Relaxed crystal structures

Sn4Si (P-3m1), relaxed in r2SCAN:
{"group": "P-3m1", "cell": {"a": 4.333, "c": 9.617}, "sites": [["Sn", "2d", "1/3", "2/3", 0.1369], ["Sn", "2d", "1/3", "2/3", 0.4374], ["Si", "1a", 0, 0, 0]]}

Sn4Si (I41/a), relaxed in r2SCAN:
{"group": "I4_1/a", "origin": 1, "cell": {"a": 10.012, "c": 6.349}, "sites": [["Si", "4a", 0, 0, 0], ["Sn", "16f", 0.1944, 0.094, 0.2314]]}

Sn4Si (P-1), relaxed in r2SCAN:
{"group": "P-1", "cell": {"a": 6.7, "b": 6.289, "c": 61.145, "alpha": 88.54, "beta": 88.44, "gamma": 90.39}, "sites": [["Si", "2i", 0.0801, 0.0578, 0.0156], ["Si", "2i", 0.0801, 0.4345, 0.0157], ["Si", "2i", 0.412, 0.5577, 0.0157], ["Si", "2i", 0.4121, 0.9344, 0.0156], ["Si", "2i", 0.5659, 0.0472, 0.0475], ["Si", "2i", 0.5701, 0.4361, 0.0478], ["Si", "2i", 0.9059, 0.54, 0.0478], ["Si", "2i", 0.9102, 0.929, 0.0475], ["Sn", "2i", 0.4707, 0.7362, 0.0771], ["Sn", "2i", 0.9914, 0.2255, 0.0771], ["Sn", "2i", 0.2239, 0.4734, 0.1058], ["Sn", "2i", 0.7241, 0.9736, 0.1055], ["Sn", "2i", 0.4698, 0.2162, 0.1328], ["Sn", "2i", 0.9647, 0.7173, 0.1328], ["Sn", "2i", 0.7104, 0.4598, 0.1603], ["Sn", "2i", 0.2104, 0.9599, 0.16], ["Sn", "2i", 0.4536, 0.7044, 0.1872], ["Sn", "2i", 0.9536, 0.2019, 0.1872], ["Sn", "2i", 0.1968, 0.4464, 0.2144], ["Sn", "2i", 0.6967, 0.9463, 0.2146], ["Sn", "2i", 0.4398, 0.1901, 0.2416], ["Sn", "2i", 0.94, 0.689, 0.2416], ["Sn", "2i", 0.683, 0.4328, 0.2689], ["Sn", "2i", 0.183, 0.9328, 0.2689], ["Sn", "2i", 0.4262, 0.6762, 0.296], ["Sn", "2i", 0.9262, 0.1757, 0.296], ["Sn", "2i", 0.1694, 0.4192, 0.3233], ["Sn", "2i", 0.6693, 0.9191, 0.3233], ["Sn", "2i", 0.4125, 0.1625, 0.3504], ["Sn", "2i", 0.9126, 0.6622, 0.3504], ["Sn", "2i", 0.6557, 0.4056, 0.3777], ["Sn", "2i", 0.1557, 0.9056, 0.3777], ["Sn", "2i", 0.3989, 0.6488, 0.4048], ["Sn", "2i", 0.8989, 0.1487, 0.4048], ["Sn", "2i", 0.1421, 0.392, 0.4321], ["Sn", "2i", 0.642, 0.892, 0.4321], ["Sn", "2i", 0.3852, 0.1352, 0.4592], ["Sn", "2i", 0.8852, 0.6352, 0.4592], ["Sn", "2i", 0.6284, 0.3784, 0.4865], ["Sn", "2i", 0.1284, 0.8784, 0.4865]]}

Sn4Si (P-3), relaxed in r2SCAN:
{"group": "P-3", "cell": {"a": 7.97, "c": 40.535}, "sites": [["Si", "2c", 0, 0, 0.0295], ["Si", "6g", 0.5158, 0.0145, 0.0289], ["Si", "6g", 0.8167, 0.6668, 0.0479], ["Sn", "2d", "1/3", "2/3", 0.0525], ["Sn", "6g", 0.6853, 0.6697, 0.1096], ["Sn", "6g", 0.6552, -0.0086, 0.1352], ["Sn", "6g", 0.6587, -0.0077, 0.2056], ["Sn", "2c", 0, 0, 0.2279], ["Sn", "2d", "1/3", "2/3", 0.2323], ["Sn", "2d", "2/3", "1/3", 0.2282], ["Sn", "2c", 0, 0, 0.2984], ["Sn", "2d", "1/3", "2/3", 0.3018], ["Sn", "2d", "2/3", "1/3", 0.2986], ["Sn", "6g", 0.3332, 0.0031, 0.3235], ["Sn", "6g", 0.3333, 0.0013, 0.3935], ["Sn", "6g", 0.6658, -0.0009, 0.4175], ["Sn", "6g", 0.6663, -0.0005, 0.488]]}

Sn4Si (P2/m), relaxed in r2SCAN:
{"group": "P2/m", "cell": {"a": 6.603, "b": 4.458, "c": 87.275, "beta": 91.79}, "sites": [["Si", "2m", 0.0024, 0, 0.0135], ["Si", "2n", 0.5026, 0.5, 0.0135], ["Si", "2n", 0.158, 0.5, 0.0209], ["Si", "2m", 0.6586, 0, 0.0217], ["Si", "2n", 0.1631, 0.5, 0.0476], ["Si", "2m", 0.6645, 0, 0.0491], ["Si", "2m", 0.3171, 0, 0.0559], ["Si", "2n", 0.8233, 0.5, 0.0565], ["Sn", "2m", 0.209, 0, 0.0847], ["Sn", "2n", 0.9492, 0.5, 0.0852], ["Sn", "2m", 0.4606, 0, 0.1113], ["Sn", "2n", 0.716, 0.5, 0.1115], ["Sn", "2m", 0.2285, 0, 0.138], ["Sn", "2n", 0.9708, 0.5, 0.1381], ["Sn", "2m", 0.4815, 0, 0.1648], ["Sn", "2n", 0.7396, 0.5, 0.1649], ["Sn", "2m", 0.2507, 0, 0.1916], ["Sn", "2n", 0.9927, 0.5, 0.1917], ["Sn", "2m", 0.5036, 0, 0.2184], ["Sn", "2n", 0.7618, 0.5, 0.2185], ["Sn", "2m", 0.2729, 0, 0.2452], ["Sn", "2n", 0.0148, 0.5, 0.2453], ["Sn", "2m", 0.5259, 0, 0.2721], ["Sn", "2n", 0.7839, 0.5, 0.2721], ["Sn", "2m", 0.2951, 0, 0.2989], ["Sn", "2n", 0.0371, 0.5, 0.2989], ["Sn", "2m", 0.5482, 0, 0.3257], ["Sn", "2n", 0.8062, 0.5, 0.3257], ["Sn", "2m", 0.3174, 0, 0.3525], ["Sn", "2n", 0.0594, 0.5, 0.3525], ["Sn", "2m", 0.5706, 0, 0.3793], ["Sn", "2n", 0.8286, 0.5, 0.3793], ["Sn", "2m", 0.3398, 0, 0.4061], ["Sn", "2n", 0.0818, 0.5, 0.4061], ["Sn", "2m", 0.593, 0, 0.433], ["Sn", "2n", 0.851, 0.5, 0.433], ["Sn", "2m", 0.3622, 0, 0.4598], ["Sn", "2n", 0.1042, 0.5, 0.4598], ["Sn", "2m", 0.6154, 0, 0.4866], ["Sn", "2n", 0.8734, 0.5, 0.4866]]}

Sn4Si (P-1), relaxed in r2SCAN:
{"group": "P-1", "cell": {"a": 7.758, "b": 7.721, "c": 6.34, "alpha": 66.01, "beta": 66.05, "gamma": 80.56}, "sites": [["Si", "2i", 0.0451, 0.132, 0.0179], ["Sn", "2i", 0.2298, 0.7587, 0.6509], ["Sn", "2i", 0.4448, 0.345, 0.2295], ["Sn", "2i", 0.6705, 0.953, 0.8328], ["Sn", "2i", 0.8599, 0.5636, 0.3951]]}

Sn4Si (P41), relaxed in r2SCAN:
{"group": "P4_1", "cell": {"a": 10.014, "c": 6.312}, "sites": [["Si", "4a", 0.1233, 0.0425, 0], ["Sn", "4a", 0.5575, 0.8559, 0.0079], ["Sn", "4a", 0.9565, 0.6704, -0.0264], ["Sn", "4a", 0.3455, 0.4478, 0.0026], ["Sn", "4a", 0.7652, 0.2319, 0.0211]]}

Sn4Si (P-6m2), relaxed in r2SCAN:
{"group": "P-6m2", "cell": {"a": 11.829, "c": 12.001}, "sites": [["Si", "2h", "1/3", "2/3", 0.1046], ["Si", "6n", 0.2222, 0.7778, 0.1743], ["Sn", "2i", "2/3", "1/3", 0.1152], ["Sn", "6n", 0.7937, 0.2063, 0.1906], ["Sn", "3j", 0.1437, 0.8563, 0], ["Sn", "3j", 0.8704, 0.1296, 0], ["Sn", "12o", 0.3695, 0.9796, 0.303], ["Sn", "6m", 0.2437, 0.9977, 0.5]]}

Sn4Si (C2/c), relaxed in r2SCAN:
{"group": "C2/c", "cell": {"a": 4.475, "b": 244.103, "c": 4.69, "beta": 91.37}, "sites": [["Sn", "4e", 0, 0.0033, 0.25], ["Sn", "4e", 0.5, 0.0103, 0.25], ["Sn", "4e", 0.5, 0.0169, 0.75], ["Sn", "4e", 0, 0.0239, 0.75], ["Sn", "4e", 0, 0.0305, 0.25], ["Sn", "4e", 0.5, 0.0376, 0.25], ["Sn", "4e", 0.5, 0.0442, 0.75], ["Sn", "4e", 0, 0.0512, 0.75], ["Sn", "4e", 0, 0.0578, 0.25], ["Sn", "4e", 0.5, 0.0648, 0.25], ["Sn", "4e", 0.5, 0.0714, 0.75], ["Sn", "4e", 0, 0.0784, 0.75], ["Sn", "4e", 0, 0.085, 0.25], ["Sn", "4e", 0.5, 0.092, 0.25], ["Sn", "4e", 0.5, 0.0986, 0.75], ["Sn", "4e", 0, 0.1057, 0.75], ["Sn", "4e", 0, 0.1123, 0.25], ["Sn", "4e", 0.5, 0.1193, 0.25], ["Sn", "4e", 0.5, 0.1259, 0.75], ["Sn", "4e", 0, 0.1329, 0.75], ["Sn", "4e", 0, 0.1395, 0.25], ["Sn", "4e", 0.5, 0.1465, 0.25], ["Sn", "4e", 0.5, 0.1531, 0.75], ["Sn", "4e", 0, 0.1601, 0.75], ["Sn", "4e", 0, 0.1668, 0.25], ["Sn", "4e", 0.5, 0.1738, 0.25], ["Sn", "4e", 0.5, 0.1804, 0.75], ["Sn", "4e", 0, 0.1874, 0.75], ["Sn", "4e", 0, 0.194, 0.25], ["Sn", "4e", 0.5, 0.201, 0.25], ["Sn", "4e", 0.5, 0.2077, 0.75], ["Sn", "4e", 0, 0.215, 0.75], ["Si", "8f", 0.7643, 0.222, 0.3688], ["Si", "8f", 0.746, 0.2301, 0.6371], ["Si", "8f", 0.7515, 0.2381, 0.3611], ["Si", "8f", 0.7484, 0.246, 0.6394]]}

Sn4Si (P3), relaxed in r2SCAN:
{"group": "P3", "cell": {"a": 7.981, "c": 40.422}, "sites": [["Si", "1a", 0, 0, 0.0294], ["Si", "1a", 0, 0, 0.9701], ["Si", "3d", 0.537, 0.0199, 0.0288], ["Si", "3d", 0.5365, 0.0283, 0.9706], ["Si", "3d", 0.8013, 0.6666, 0.0479], ["Si", "3d", 0.8092, 0.6691, 0.9502], ["Sn", "1b", "1/3", "2/3", 0.0521], ["Sn", "1b", "1/3", "2/3", 0.9551], ["Sn", "3d", 0.677, 0.6697, 0.1096], ["Sn", "3d", 0.6613, 0.9971, 0.135], ["Sn", "3d", 0.6609, 0.9949, 0.2054], ["Sn", "1a", 0, 0, 0.2282], ["Sn", "1b", "1/3", "2/3", 0.2313], ["Sn", "1c", "2/3", "1/3", 0.2286], ["Sn", "1a", 0, 0, 0.2988], ["Sn", "1b", "1/3", "2/3", 0.3011], ["Sn", "1c", "2/3", "1/3", 0.2991], ["Sn", "3d", 0.3331, 0.002, 0.3236], ["Sn", "3d", 0.3332, 0.0011, 0.3938], ["Sn", "3d", 0.6656, -0.0009, 0.4177], ["Sn", "3d", 0.6658, -0.0008, 0.488], ["Sn", "1a", 0, 0, 0.5116], ["Sn", "1b", "1/3", "2/3", 0.5124], ["Sn", "1c", "2/3", "1/3", 0.5117], ["Sn", "1a", 0, 0, 0.5818], ["Sn", "1b", "1/3", "2/3", 0.5828], ["Sn", "1c", "2/3", "1/3", 0.5819], ["Sn", "3d", 0.3332, 0.0015, 0.6061], ["Sn", "3d", 0.333, 0.0032, 0.6764], ["Sn", "3d", 0.6612, -0.0049, 0.7002], ["Sn", "3d", 0.6542, -0.0115, 0.7706], ["Sn", "1a", 0, 0, 0.7895], ["Sn", "1b", "1/3", "2/3", 0.8023], ["Sn", "1c", "2/3", "1/3", 0.7907], ["Sn", "1a", 0, 0, 0.8585], ["Sn", "1b", "1/3", "2/3", 0.8785], ["Sn", "1c", "2/3", "1/3", 0.86], ["Sn", "3d", 0.6987, 0.6694, 0.8885]]}

Sn4Si (P-3), relaxed in r2SCAN:
{"group": "P-3", "cell": {"a": 7.975, "c": 40.601}, "sites": [["Si", "2c", 0, 0, 0.0293], ["Si", "6g", 0.5144, 0.0176, 0.0289], ["Si", "6g", 0.8219, 0.6676, 0.0486], ["Sn", "2d", "1/3", "2/3", 0.0484], ["Sn", "6g", 0.704, 0.668, 0.111], ["Sn", "2c", 0, 0, 0.1417], ["Sn", "2d", "1/3", "2/3", 0.1208], ["Sn", "2d", "2/3", "1/3", 0.141], ["Sn", "2c", 0, 0, 0.2105], ["Sn", "2d", "1/3", "2/3", 0.1978], ["Sn", "2d", "2/3", "1/3", 0.21], ["Sn", "6g", 0.6531, 0.9868, 0.2298], ["Sn", "6g", 0.6617, 0.9951, 0.3004], ["Sn", "2c", 0, 0, 0.3235], ["Sn", "2d", "1/3", "2/3", 0.3261], ["Sn", "2d", "2/3", "1/3", 0.3234], ["Sn", "2c", 0, 0, 0.3936], ["Sn", "2d", "1/3", "2/3", 0.3956], ["Sn", "2d", "2/3", "1/3", 0.3936], ["Sn", "6g", 0.3335, 0.0021, 0.4181], ["Sn", "6g", 0.3339, 0.0015, 0.4881]]}

Sn4Si (P3), relaxed in r2SCAN:
{"group": "P3", "cell": {"a": 7.94, "c": 40.955}, "sites": [["Sn", "1a", 0, 0, 0.0343], ["Sn", "1a", 0, 0, 0.9666], ["Si", "3d", 0.5187, 1.0057, 0.0299], ["Si", "3d", 0.5186, 1.0057, 0.971], ["Si", "3d", 0.8037, 0.6448, 0.0523], ["Si", "3d", 0.8036, 0.6447, 0.9486], ["Si", "1b", "1/3", "2/3", 0.0453], ["Si", "1b", "1/3", "2/3", 0.9557], ["Sn", "3d", 0.6964, 0.6591, 0.1136], ["Sn", "1a", 0, 0, 0.1424], ["Sn", "1b", "1/3", "2/3", 0.1093], ["Sn", "1c", "2/3", "1/3", 0.1461], ["Sn", "1a", 0, 0, 0.2115], ["Sn", "1b", "1/3", "2/3", 0.1965], ["Sn", "1c", "2/3", "1/3", 0.2144], ["Sn", "3d", 0.6476, 0.9786, 0.2318], ["Sn", "3d", 0.6638, 0.996, 0.3012], ["Sn", "3d", 0.3342, 0.0028, 0.3254], ["Sn", "3d", 0.3337, 0.0014, 0.3947], ["Sn", "1a", 0, 0, 0.4188], ["Sn", "1b", "1/3", "2/3", 0.4182], ["Sn", "1c", "2/3", "1/3", 0.4191], ["Sn", "1a", 0, 0, 0.4881], ["Sn", "1b", "1/3", "2/3", 0.4876], ["Sn", "1c", "2/3", "1/3", 0.4883], ["Sn", "3d", 0.6661, 0.9992, 0.512], ["Sn", "3d", 0.666, 0.999, 0.5812], ["Sn", "3d", 0.3336, 0.0012, 0.6054], ["Sn", "3d", 0.3342, 0.0024, 0.6751], ["Sn", "3d", 0.6643, 0.9965, 0.6995], ["Sn", "3d", 0.647, 0.978, 0.7688], ["Sn", "1a", 0, 0, 0.7893], ["Sn", "1b", "1/3", "2/3", 0.8045], ["Sn", "1c", "2/3", "1/3", 0.7863], ["Sn", "1a", 0, 0, 0.8584], ["Sn", "1b", "1/3", "2/3", 0.8919], ["Sn", "1c", "2/3", "1/3", 0.8547], ["Sn", "3d", 0.6962, 0.659, 0.8873]]}
